Relaxed structures: Pm-3n Cr3Si(100) on P-4m2 AlInAs2(100) [zincblende (110)]

6 cells of Cr3Si(100) on 5 of AlInAs2(100), with [012] along [02-1]; the film is strained by +3.6% and −1.6% in the plane and −0.3% along its normal. The learned potential PET-MAD placed the film on the substrate, for up to three pairs of terminations. DFT then relaxed up to 6 Å on each side of the interface, with the rest of the substrate held and the rest of the film rigid, and the same atoms of each slab alone.

The interface (30 Al, 60 As, 108 Cr, 30 In and 36 Si atoms), relaxed in r2SCAN+rVV10:
264
Lattice="-8.2796 5.8982 0 -4.1398 -11.7964 0 0 0 50.4" pbc="T T F"
As -6.212 -7.72 6.734
As -10.351 -1.822 6.734
As -6.212 -1.822 6.734
As -2.072 -1.822 6.734
As -6.212 4.077 6.734
In -8.281 -6.338 7.388
In -4.142 -6.338 7.388
In -8.281 -0.44 7.388
In -4.142 -0.44 7.388
In -8.281 5.458 7.388
Al -6.208 -8.849 8.915
Al -10.348 -2.951 8.915
Al -6.208 -2.951 8.915
Al -2.068 -2.951 8.915
Al -6.208 2.947 8.915
As -4.139 -10.197 8.98
As -8.278 -4.299 8.98
As -4.139 -4.299 8.98
As -8.278 1.599 8.98
As -4.139 1.6 8.98
As -6.206 -7.53 11.037
As -10.346 -1.632 11.037
As -6.206 -1.632 11.037
As -2.066 -1.631 11.037
As -6.206 4.267 11.037
In -8.275 -5.912 11.076
In -4.136 -5.912 11.076
In -8.275 -0.014 11.076
In -4.136 -0.014 11.076
In -8.275 5.884 11.076
As -4.14 -10.195 13.121
Al -6.21 -8.847 13.121
As -8.28 -4.297 13.121
As -4.14 -4.297 13.121
Al -10.35 -2.949 13.121
Al -6.21 -2.949 13.121
Al -2.07 -2.949 13.121
As -8.28 1.601 13.121
As -4.14 1.601 13.121
Al -6.21 2.949 13.121
As -6.21 -7.499 15.191
In -8.28 -5.898 15.191
In -4.14 -5.898 15.191
As -10.35 -1.601 15.191
As -6.21 -1.601 15.191
As -2.07 -1.601 15.191
In -8.28 0 15.191
In -4.14 0 15.191
In 0 0 15.191
As -6.21 4.297 15.191
As -4.14 -10.195 17.261
Al -6.21 -8.847 17.261
As -8.28 -4.297 17.261
As -4.14 -4.297 17.261
Al -10.35 -2.949 17.261
Al -6.21 -2.949 17.261
Al -2.07 -2.949 17.261
As -8.28 1.601 17.261
As -4.14 1.601 17.261
Al -6.21 2.949 17.261
As -6.21 -7.499 19.331
In -8.28 -5.898 19.331
In -4.14 -5.898 19.331
As -10.35 -1.601 19.331
As -6.21 -1.601 19.331
As -2.07 -1.601 19.331
In -8.28 0 19.331
In -4.14 0 19.331
In 0 0 19.331
As -6.21 4.297 19.331
As -4.14 -10.195 21.401
Al -6.21 -8.847 21.401
As -8.28 -4.297 21.401
As -4.14 -4.297 21.401
Al -10.35 -2.949 21.401
Al -6.21 -2.949 21.401
Al -2.07 -2.949 21.401
As -8.28 1.601 21.401
As -4.14 1.601 21.401
Al -6.21 2.949 21.401
As -6.21 -7.499 23.471
In -8.28 -5.898 23.471
In -4.14 -5.898 23.471
As -10.35 -1.601 23.471
As -6.21 -1.601 23.471
As -2.07 -1.601 23.471
In -8.28 0 23.471
In -4.14 0 23.471
In 0 0 23.471
As -6.21 4.297 23.471
As -4.18 -4.183 25.416
Al -10.382 -2.958 25.506
Al -2.036 -2.998 25.455
Al -6.289 -2.949 25.496
As -8.229 1.624 25.48
As -4.143 -10.217 25.647
As -8.327 -4.317 25.564
As -4.114 1.556 25.605
Al -6.155 2.955 25.571
Al -6.207 -8.814 25.658
As -10.532 -1.303 27.306
As -1.977 -1.649 27.449
In -4.339 -5.62 27.541
In -4.173 -0.25 27.543
In -8.26 -0.05 27.455
As -6.313 -1.755 27.622
In -8.122 5.749 27.638
In -8.457 -5.888 27.679
As -6.25 -7.366 27.794
As -6.122 4.064 27.772
Al -1.69 -2.93 29.489
Al -10.705 -2.209 29.489
As -7.919 1.478 29.517
As -9.078 -4.136 29.601
As -4.082 -3.985 29.607
As -3.67 1.304 29.59
Al -6.942 -2.817 29.815
Al -5.78 2.659 30.028
Al -5.734 -7.41 30.239
As -0.486 0.23 30.241
Si -4.905 0.448 31.562
Cr -2.391 0.547 31.627
Si -4.868 -9.377 31.68
Cr -7.439 -9.235 31.685
Cr -3.327 -7.479 31.716
Cr -9.37 -5.471 31.747
Si -6.853 -5.392 31.671
Cr -4.325 -5.448 31.654
Cr -10.557 -3.476 31.7
Cr -5.339 -3.428 31.704
Si -2.809 -3.44 31.741
Cr -1.194 -1.553 31.747
Si -9.019 -1.48 31.679
Cr -7.4 0.394 31.729
Cr -8.547 2.497 31.706
Si -6.907 4.416 31.699
Cr -8.516 -7.302 31.774
Cr -6.467 -1.424 31.861
Cr -12.07 -5.428 32.612
Cr -5.915 -7.394 32.736
Cr -7.945 -3.449 32.702
Cr -3.834 -1.456 32.653
Cr -10.057 0.468 32.659
Cr -5.916 2.43 32.679
Si -1.751 -0.48 33.834
Cr -3.841 0.975 33.829
Cr -5.931 -9.846 33.858
Cr -3.828 -8.871 33.881
Si -7.992 -8.371 33.898
Cr -10.03 -6.893 33.908
Si -3.829 -6.405 33.858
Cr -7.978 -5.911 33.892
Cr -5.876 -4.934 33.883
Si -10.04 -4.448 33.865
Cr -3.853 -3.957 33.89
Cr -1.752 -2.959 33.907
Si -5.879 -2.473 33.915
Cr -10.048 -2.002 33.866
Cr -7.97 -0.994 33.916
Cr -5.916 0 33.901
Si -7.985 1.46 33.855
Cr -7.99 3.922 33.886
Cr -5.9 -7.391 34.909
Cr -12.104 -5.42 34.9
Cr -7.976 -3.453 34.887
Cr -3.811 -1.476 34.889
Cr -10.052 0.48 34.879
Cr -5.911 2.441 34.901
Cr -7.457 -9.353 36.091
Si -4.869 -9.36 36.082
Cr -8.488 -7.389 36.108
Cr -3.328 -7.387 36.085
Cr -9.527 -5.412 36.1
Si -6.938 -5.419 36.086
Cr -4.344 -5.431 36.095
Cr -10.551 -3.458 36.093
Cr -5.389 -3.455 36.103
Si -2.804 -3.456 36.093
Si -9.018 -1.486 36.089
Cr -6.421 -1.487 36.106
Cr -1.255 -1.482 36.089
Cr -7.465 0.488 36.101
Si -4.862 0.482 36.08
Cr -2.28 0.47 36.08
Cr -8.49 2.443 36.096
Si -6.939 4.412 36.091
Cr -5.905 -7.386 37.209
Cr -12.115 -5.42 37.209
Cr -7.975 -3.454 37.209
Cr -3.835 -1.488 37.209
Cr -10.045 0.478 37.209
Cr -5.905 2.444 37.209
Cr -5.906 -9.835 38.314
Cr -3.832 -8.868 38.316
Si -7.974 -8.369 38.315
Cr -10.042 -6.902 38.316
Si -3.834 -6.403 38.315
Cr -7.976 -5.903 38.314
Cr -5.902 -4.936 38.316
Si -10.044 -4.437 38.315
Cr -3.836 -3.937 38.314
Cr -1.762 -2.97 38.316
Si -5.904 -2.471 38.315
Cr -10.046 -1.971 38.314
Cr -7.972 -1.004 38.316
Si -1.764 -0.505 38.315
Cr -5.906 -0.005 38.314
Cr -3.832 0.963 38.316
Si -7.974 1.461 38.315
Cr -7.976 3.927 38.314
Cr -5.903 -7.388 39.363
Cr -12.113 -5.421 39.363
Cr -7.973 -3.455 39.363
Cr -3.833 -1.489 39.363
Cr -10.043 0.477 39.363
Cr -5.903 2.443 39.363
Cr -7.46 -9.35 40.537
Si -4.868 -9.352 40.501
Cr -8.489 -7.388 40.539
Cr -3.32 -7.384 40.537
Cr -9.53 -5.418 40.537
Si -6.938 -5.42 40.501
Cr -4.349 -5.422 40.539
Cr -10.559 -3.456 40.539
Cr -5.39 -3.452 40.537
Si -2.798 -3.454 40.501
Si -9.008 -1.488 40.501
Cr -6.419 -1.49 40.539
Cr -1.25 -1.486 40.537
Cr -7.46 0.48 40.537
Si -4.868 0.478 40.501
Cr -2.279 0.476 40.539
Cr -8.489 2.442 40.539
Si -6.938 4.41 40.501
Cr -5.905 -7.386 41.715
Cr -12.114 -5.42 41.715
Cr -7.975 -3.454 41.715
Cr -3.835 -1.488 41.715
Cr -10.044 0.478 41.715
Cr -5.905 2.444 41.715
Cr -5.906 -9.817 42.666
Cr -3.834 -8.888 42.668
Cr -10.044 -6.922 42.668
Cr -7.975 -5.885 42.666
Cr -5.904 -4.956 42.668
Cr -3.836 -3.919 42.666
Cr -1.764 -2.99 42.668
Cr -10.045 -1.953 42.666
Cr -7.974 -1.024 42.668
Cr -5.905 0.013 42.666
Cr -3.834 0.942 42.668
Cr -7.975 3.945 42.666
Si -7.973 -8.368 42.809
Si -3.833 -6.402 42.809
Si -10.043 -4.436 42.809
Si -5.903 -2.47 42.809
Si -1.763 -0.504 42.809
Si -7.973 1.462 42.809
Cr -5.899 -7.399 43.719
Cr -12.109 -5.433 43.719
Cr -7.969 -3.466 43.719
Cr -3.829 -1.5 43.719
Cr -10.039 0.466 43.719
Cr -5.899 2.432 43.719

The strained slab of Pm-3n Cr3Si(100) alone (108 Cr and 36 Si atoms), relaxed in r2SCAN+rVV10:
144
Lattice="-8.2796 5.8982 0 -4.1398 -11.7964 0 0 0 25.6" pbc="T T F"
Si -4.875 -9.334 6.736
Si -6.945 -5.402 6.736
Si -2.805 -3.436 6.736
Si -9.014 -1.47 6.736
Si -4.875 0.496 6.736
Si -6.945 4.428 6.736
Cr -7.378 -9.421 6.951
Cr -3.238 -7.455 6.951
Cr -8.581 -7.281 6.95
Cr -9.447 -5.489 6.951
Cr -4.441 -5.315 6.95
Cr -5.308 -3.523 6.951
Cr -10.651 -3.349 6.95
Cr -1.168 -1.557 6.951
Cr -6.511 -1.383 6.95
Cr -7.378 0.409 6.951
Cr -2.371 0.583 6.95
Cr -8.581 2.549 6.95
Cr -5.91 -7.368 7.742
Cr -12.119 -5.402 7.742
Cr -7.979 -3.436 7.742
Cr -3.84 -1.47 7.742
Cr -10.049 0.496 7.742
Cr -5.91 2.462 7.742
Cr -5.902 -9.82 9.028
Cr -3.847 -8.848 9.027
Si -7.979 -8.351 9.025
Cr -10.056 -6.882 9.027
Si -3.84 -6.385 9.025
Cr -7.972 -5.888 9.028
Cr -5.917 -4.916 9.027
Si -10.049 -4.419 9.025
Cr -3.832 -3.922 9.028
Cr -1.777 -2.95 9.027
Si -5.91 -2.453 9.025
Cr -10.042 -1.956 9.028
Cr -7.987 -0.984 9.027
Si -1.77 -0.487 9.025
Cr -5.902 0.01 9.028
Cr -3.847 0.982 9.027
Si -7.979 1.479 9.025
Cr -7.972 3.942 9.028
Cr -5.91 -7.368 10.029
Cr -12.119 -5.402 10.029
Cr -7.979 -3.436 10.029
Cr -3.84 -1.47 10.029
Cr -10.049 0.497 10.029
Cr -5.91 2.463 10.029
Cr -7.461 -9.335 11.242
Si -4.874 -9.334 11.222
Cr -8.498 -7.367 11.242
Cr -3.321 -7.369 11.242
Cr -9.531 -5.403 11.242
Si -6.944 -5.402 11.222
Cr -4.358 -5.401 11.242
Cr -10.568 -3.434 11.242
Cr -5.391 -3.437 11.242
Si -2.804 -3.436 11.222
Si -9.014 -1.469 11.222
Cr -6.428 -1.468 11.242
Cr -1.251 -1.471 11.242
Cr -7.461 0.495 11.242
Si -4.874 0.497 11.222
Cr -2.288 0.497 11.242
Cr -8.498 2.463 11.242
Si -6.944 4.429 11.222
Cr -5.91 -7.368 12.344
Cr -12.12 -5.402 12.344
Cr -7.98 -3.436 12.344
Cr -3.84 -1.47 12.344
Cr -10.05 0.496 12.344
Cr -5.91 2.462 12.344
Cr -5.911 -9.818 13.449
Cr -7.981 -5.886 13.449
Cr -3.841 -3.919 13.449
Cr -10.051 -1.953 13.449
Cr -5.911 0.013 13.449
Cr -7.981 3.945 13.449
Cr -3.837 -8.85 13.451
Si -7.979 -8.351 13.451
Cr -10.047 -6.884 13.451
Si -3.839 -6.385 13.451
Cr -5.907 -4.918 13.451
Si -10.049 -4.419 13.451
Cr -1.767 -2.952 13.451
Si -5.909 -2.453 13.451
Cr -7.977 -0.986 13.451
Si -1.77 -0.487 13.451
Cr -3.837 0.98 13.451
Si -7.979 1.479 13.451
Cr -5.909 -7.37 14.499
Cr -12.118 -5.404 14.499
Cr -7.979 -3.438 14.499
Cr -3.839 -1.472 14.499
Cr -10.048 0.494 14.499
Cr -5.909 2.461 14.499
Si -4.874 -9.335 15.636
Si -6.943 -5.402 15.636
Si -2.804 -3.436 15.636
Si -9.013 -1.47 15.636
Si -4.874 0.496 15.636
Si -6.943 4.428 15.636
Cr -7.465 -9.332 15.673
Cr -8.494 -7.37 15.675
Cr -3.325 -7.366 15.673
Cr -9.535 -5.4 15.673
Cr -4.354 -5.404 15.675
Cr -10.564 -3.438 15.675
Cr -5.395 -3.434 15.673
Cr -6.424 -1.472 15.675
Cr -1.255 -1.468 15.673
Cr -7.465 0.498 15.673
Cr -2.284 0.494 15.675
Cr -8.494 2.46 15.675
Cr -5.91 -7.369 16.851
Cr -12.12 -5.402 16.851
Cr -7.98 -3.436 16.851
Cr -3.84 -1.47 16.851
Cr -10.05 0.496 16.851
Cr -5.91 2.462 16.851
Cr -5.911 -9.799 17.802
Cr -3.839 -8.87 17.804
Cr -10.049 -6.904 17.804
Cr -7.981 -5.867 17.802
Cr -5.909 -4.938 17.804
Cr -3.841 -3.901 17.802
Cr -1.769 -2.972 17.804
Cr -10.051 -1.935 17.802
Cr -7.979 -1.006 17.804
Cr -5.911 0.031 17.802
Cr -3.839 0.96 17.804
Cr -7.981 3.963 17.802
Si -7.978 -8.351 17.945
Si -3.838 -6.385 17.945
Si -10.048 -4.418 17.945
Si -5.908 -2.453 17.945
Si -1.768 -0.486 17.945
Si -7.978 1.48 17.945
Cr -5.904 -7.381 18.854
Cr -12.114 -5.415 18.854
Cr -7.974 -3.449 18.854
Cr -3.834 -1.483 18.854
Cr -10.044 0.484 18.854
Cr -5.904 2.45 18.854
